Relaxed structures from a DFT study of gaseous NFCl2; name: dichlorofluoroamine

They can include metastable forms and fragments. An ion may have rearranged or come apart. Learned potentials proposed many of the starting structures.

The neutral form of NFCl2 (2 Cl, 1 F and 1 N atoms, singlet), relaxed in ωB97X-D3(BJ):
4
pbc="F F F"
N -0.358 -0.089 -0.303
F 0.744 -0.778 -0.806
Cl 0.168 1.562 -0.202
Cl -0.553 -0.694 1.312

The cation of NFCl2 (2 Cl, 1 F and 1 N atoms, charge +1, doublet), relaxed in ωB97X-D3(BJ):
4
pbc="F F F"
N -0.074 -0.033 -0.086
F 0.684 -0.797 -0.845
Cl 0.079 1.569 -0.313
Cl -0.688 -0.739 1.244

The anion of NFCl2 (2 Cl, 1 F and 1 N atoms, charge -1, doublet), relaxed in ωB97X-D3(BJ):
4
pbc="F F F"
N -0.716 -0.203 -0.021
F -0.231 -1.073 -0.969
Cl 0.98 2.001 -0.469
Cl -0.033 -0.725 1.458
